Relaxed surfaces of CaSr3B8O16 (P2)

Miller indices refer to the conventional cell with roughly a = 11.9 Å, b = 4.3 Å, c = 6.5 Å, beta = 90.1°. A slab's termination, or an adsorbate's site, needn't be the most stable one. Unless it was free, the lattice is the bulk crystal's, which may come from another functional.

A (001) slab (16 B, 2 Ca, 32 O and 6 Sr atoms), relaxed in r2SCAN with the first 25 atoms held:
56
Lattice="4.3286 0 0 0 11.928 0 0 0 27.2373" pbc="T T F"
O 3.155 10.899 11.1
B 1.425 8.33 11.288
B 3.584 9.666 11.306
O 2.811 8.519 11.442
O 0.647 9.476 11.422
Ca 1.202 0.001 12.059
Sr 3.288 5.965 12.059
O 0.647 2.453 12.696
O 2.811 3.41 12.676
B 3.584 2.263 12.812
B 1.425 3.599 12.83
O 3.155 1.03 13.017
O 1.011 4.84 13.053
O 1.144 10.891 14.184
O 3.311 7.059 14.306
B 0.737 9.652 14.426
B 2.902 8.308 14.474
O 1.517 8.516 14.59
O 3.683 9.449 14.591
Sr 3.188 0.001 15.301
Sr 1.043 5.965 15.301
O 3.683 2.481 16.011
O 1.517 3.413 16.012
B 2.902 3.622 16.128
B 0.737 2.277 16.176
O 3.264 7.02 7.967
B 2.865 8.278 8.004
B 0.7 9.659 8.012
O 1.097 10.917 7.991
O 1.472 8.502 8.055
O 3.636 9.433 8.071
Sr 1.026 6.054 8.809
Sr 3.18 11.861 8.861
O 3.71 2.482 9.295
O 1.543 3.422 9.275
B 2.922 3.611 9.506
B 0.758 2.308 9.564
O 3.336 4.822 9.833
O 1.169 1.123 9.981
O 1.012 7.089 11.055
O 3.309 4.87 16.315
O 1.142 1.035 16.406
O 3.053 10.718 17.471
O 0.952 7.147 17.564
B 1.361 8.328 18.004
B 3.51 9.587 17.974
O 0.566 9.456 18.243
O 2.731 8.481 18.324
Ca 1.24 0.049 18.466
Sr 3.318 5.838 18.578
O 3.27 0.884 19.238
O 0.734 2.36 19.221
O 2.895 3.304 19.223
B 3.665 2.144 19.251
B 1.502 3.524 19.278
O 1.092 4.779 19.316

A (001) slab (32 B, 4 Ca, 64 O and 12 Sr atoms), relaxed in r2SCAN:
112
Lattice="8.6571 0 0 0 11.928 0 0 0 28.3678" pbc="T T F"
O 0.702 2.613 7.613
O 7.08 3.29 7.733
Sr 7.56 5.758 7.858
B 8.018 2.326 8.041
O 2.837 3.524 8.149
B 1.468 3.696 8.141
Ca 1.192 0.355 8.177
B 5.79 3.535 8.333
O 4.946 2.468 8.388
B 3.565 2.392 8.492
O 7.834 1.163 8.643
O 0.878 4.803 8.576
O 5.604 4.786 8.73
O 2.998 1.244 8.877
O 7.696 7.138 9.703
O 1.176 10.827 9.772
O 3.272 7.032 10.093
B 7.226 8.329 10.079
B 0.73 9.619 10.125
O 5.464 10.851 10.161
B 2.889 8.269 10.259
O 5.85 8.454 10.261
O 8 9.465 10.277
B 5.056 9.613 10.261
O 1.492 8.505 10.358
O 3.671 9.404 10.398
Sr 7.422 0.057 10.945
Sr 1.13 5.934 10.88
Sr 5.255 5.933 10.919
Sr 3.315 11.923 11.029
O 7.986 2.504 11.66
O 1.503 3.403 11.652
O 5.824 3.45 11.745
B 0.711 2.273 11.789
O 3.671 2.478 11.808
B 2.877 3.61 11.848
B 7.215 3.657 11.758
O 7.637 4.912 11.819
B 5.059 2.311 11.939
O 1.112 1.021 11.976
O 3.277 4.86 12.016
O 5.486 1.077 12.166
O 1.01 7.072 13.147
O 5.321 7.075 13.183
O 7.467 10.897 13.209
O 3.159 10.89 13.278
B 1.413 8.314 13.377
B 5.741 8.312 13.41
B 7.9 9.66 13.378
O 7.13 8.508 13.507
O 0.635 9.466 13.463
B 3.574 9.65 13.48
O 2.791 8.508 13.603
O 4.964 9.451 13.61
Ca 1.192 0.016 14.136
Sr 7.61 5.954 14.126
Sr 3.282 5.975 14.241
Ca 5.521 11.913 14.232
O 0.635 2.478 14.758
O 7.12 3.421 14.765
B 7.902 2.279 14.888
O 4.964 2.463 14.904
O 2.801 3.421 14.86
B 3.572 2.269 14.99
B 1.412 3.617 14.958
B 5.741 3.615 14.99
O 7.488 1.039 15.09
O 3.138 1.032 15.159
O 0.993 4.854 15.185
O 5.339 4.857 15.221
O 1.157 10.852 16.202
O 7.605 7.069 16.352
B 0.73 9.618 16.428
O 5.441 10.908 16.392
O 3.309 7.017 16.549
B 7.205 8.319 16.519
B 2.887 8.272 16.609
O 1.495 8.479 16.623
O 8 9.451 16.56
B 5.04 9.656 16.578
O 5.831 8.526 16.716
O 3.658 9.425 16.708
Sr 7.644 0.006 17.339
Sr 0.926 5.996 17.449
Sr 3.094 11.872 17.422
Sr 5.458 5.996 17.488
O 8 2.525 17.97
O 5.82 3.424 18.01
B 0.727 2.316 18.107
O 3.671 2.464 18.091
O 1.521 3.475 18.107
B 7.217 3.66 18.109
O 1.136 1.079 18.206
B 5.059 2.31 18.243
B 2.898 3.6 18.289
O 7.601 4.898 18.275
O 5.504 1.102 18.595
O 3.367 4.791 18.665
O 7.327 10.685 19.49
O 1.275 7.143 19.638
O 3.506 10.766 19.724
O 5.207 7.126 19.792
B 7.893 9.537 19.876
B 1.461 8.394 20.034
O 0.618 9.461 19.979
B 5.797 8.233 20.227
O 7.166 8.405 20.218
Ca 5.521 11.574 20.191
B 3.69 9.603 20.326
Sr 3.232 6.172 20.51
O 2.751 8.639 20.635
O 5.03 9.316 20.755

A (10-1) slab (16 B, 2 Ca, 32 O and 6 Sr atoms), relaxed in r2SCAN with the first 21 atoms held:
56
Lattice="4.3286 0 0 0 13.5759 0 0 0 26.8314" pbc="T T F"
B 1.425 2.794 11.468
O 1.011 6.703 11.584
Sr 3.288 5.24 11.92
Sr 3.188 12.028 11.92
O 1.011 3.776 12.256
B 1.425 7.686 12.372
O 2.811 7.779 12.598
O 0.647 8.629 13.037
B 3.584 8.852 13.026
O 3.155 10.033 13.435
O 1.144 12.406 13.397
O 3.683 0.292 13.728
B 0.737 0.034 13.776
O 1.517 1.111 14.175
B 2.902 1.238 14.376
O 3.311 5.129 14.417
Sr 1.043 3.692 14.768
Ca 1.202 10.48 14.768
O 3.311 2.255 15.12
B 2.902 6.145 15.161
O 1.517 6.273 15.362
O 3.704 3.459 7.929
O 1.166 1.925 8.034
B 0.733 3.168 8.052
O 1.533 4.317 8.273
B 2.911 4.356 8.575
O 3.313 8.145 8.865
Sr 1.047 6.768 9.089
Ca 1.145 0.219 9.282
O 3.294 5.308 9.451
B 2.912 9.201 9.525
O 1.522 9.369 9.734
O 3.688 10.215 10.116
B 0.74 10.457 10.052
O 3.194 0.448 10.3
O 1.148 11.698 10.352
B 3.58 1.624 10.806
O 0.636 1.775 10.95
O 2.799 2.68 11.218
O 3.685 7.156 15.691
B 0.741 7.338 15.76
O 1.132 8.531 16.235
O 3.139 10.866 16.171
B 3.574 12.084 16.491
O 0.637 12.288 16.466
O 2.8 13.172 16.836
B 1.41 13.295 17.08
O 1.022 3.602 17.243
Sr 3.195 8.765 17.503
Sr 3.282 2.125 17.599
O 1.003 0.73 17.803
B 1.401 4.477 18.198
O 2.772 4.477 18.53
B 3.58 5.621 18.74
O 3.152 6.863 18.718
O 0.602 5.317 18.909

A (101) slab (16 B, 2 Ca, 32 O and 6 Sr atoms), relaxed in r2SCAN with the first 22 atoms held:
56
Lattice="4.3286 0 0 0 13.5768 0 0 0 26.8329" pbc="T T F"
O 3.683 7.163 11.425
O 1.144 3.201 11.5
B 0.737 7.064 11.667
Sr 3.188 4.646 11.985
Sr 3.288 11.434 11.985
B 0.737 2.227 12.304
O 3.683 2.128 12.546
O 1.144 6.09 12.471
B 2.902 1.069 12.988
O 1.517 1.308 12.991
O 1.011 10.92 13.396
O 3.311 13.469 13.436
O 2.811 9.484 13.747
B 1.425 9.724 13.792
O 0.647 8.653 14.222
B 3.584 8.541 14.415
O 3.155 4.832 14.483
Ca 1.202 6.194 14.834
Sr 1.043 12.982 14.834
O 3.155 7.556 15.184
B 3.584 3.847 15.253
O 0.647 3.735 15.445
O 2.713 6.046 7.716
B 1.379 6.364 7.988
O 0.966 7.609 8.106
O 0.557 5.223 8.194
B 3.509 5.282 8.516
O 3.175 1.828 8.95
Ca 1.205 3.087 9.214
Sr 1.038 9.592 9.196
B 3.58 0.762 9.59
O 3.092 4.534 9.552
O 0.647 0.59 9.777
B 1.425 13.075 10.117
O 2.809 13.314 10.174
O 3.295 9.365 10.426
O 1.014 11.84 10.43
B 2.905 8.208 10.979
O 1.52 8.054 11.099
O 2.807 2.855 15.833
B 1.419 2.679 15.886
O 3.323 12.585 16.347
O 1.022 1.491 16.367
O 1.526 11.133 16.644
B 2.911 11.356 16.673
O 3.691 10.269 17.002
O 1.175 6.234 17.152
B 0.752 10.115 17.23
Sr 3.284 1.179 17.61
Sr 3.216 7.709 17.624
O 1.153 9.071 17.908
B 0.81 5.375 18.124
O 3.772 5.376 18.475
B 2.972 4.245 18.772
O 1.612 4.546 18.845
O 3.411 3.015 18.906

A (110) slab (24 B, 3 Ca, 48 O and 9 Sr atoms), relaxed in r2SCAN with the first 28 atoms held:
84
Lattice="6.4839 0 0 -0.001 12.6891 0 0 0 26.532" pbc="T T F"
O 2.531 1.214 11.792
B 5.713 1.42 11.769
O 5.489 2.727 11.803
O 3.951 7.625 11.818
B 0.752 7.863 11.799
O 0.958 9.168 11.816
Sr 3.241 3.774 12.217
Sr 3.241 10.125 12.198
O 5.524 11.104 12.518
O 0.994 4.842 12.57
O 5.867 0.769 13.007
O 0.637 7.21 13.042
B 2.415 0.937 13.164
B 4.117 7.345 13.187
B 5.73 12.117 13.343
B 0.77 5.867 13.383
O 3.952 6.011 13.532
O 2.531 12.287 13.51
O 2.246 1.971 13.976
O 4.358 8.371 13.992
Sr -0.001 3.008 14.327
Ca -0.001 9.326 14.401
O 4.237 4.029 14.722
O 0.616 5.572 14.75
O 2.124 10.321 14.7
B 2.365 11.624 14.74
O 5.845 11.821 14.716
B 4.068 5.343 14.763
O 5.32 4.201 7.878
O 3.6 2.54 7.989
O 1.11 10.627 7.963
O 2.88 9.024 8.058
B 4.945 2.975 8.163
B 1.517 9.412 8.239
Sr 3.254 11.659 8.246
Sr 3.242 5.323 8.266
O 1.082 6.215 8.592
O 5.438 12.467 8.575
O 5.809 2.153 8.879
O 0.674 8.571 8.947
B 2.774 2.396 9.119
B 3.741 8.819 9.155
B 5.694 0.836 9.301
B 0.808 7.255 9.347
O 2.494 1.07 9.44
O 3.945 7.473 9.462
O 2.334 3.457 9.788
O 4.273 9.847 9.807
Sr 0.053 4.446 10.182
Ca 6.43 10.806 10.208
O 2.119 11.793 10.634
B 2.331 0.412 10.675
O 5.922 0.609 10.676
O 4.266 5.502 10.655
B 4.098 6.817 10.698
O 0.567 7.021 10.716
B 5.652 12.648 15.819
O 5.463 1.271 15.852
O 3.88 6.155 15.867
B 0.799 6.373 15.857
O 0.973 7.69 15.87
O 2.583 12.417 15.852
Sr 3.295 8.682 16.329
Sr 3.193 2.326 16.364
O 0.938 3.359 16.738
O 5.595 9.644 16.662
O 0.679 5.741 17.108
O 5.767 12.015 17.073
B 4.143 5.942 17.242
B 2.392 12.196 17.234
B 0.47 4.393 17.43
B 6.015 10.684 17.379
O 3.964 4.641 17.675
O 2.528 10.88 17.664
O 2.157 0.559 17.98
O 4.47 6.994 17.956
Ca 0.001 7.882 18.055
Sr 0.002 1.474 18.282
B 4.801 3.793 18.392
B 1.647 10.047 18.351
O 0.307 10.491 18.531
O 6.158 4.18 18.567
O 1.983 8.798 18.581
O 4.395 2.572 18.66
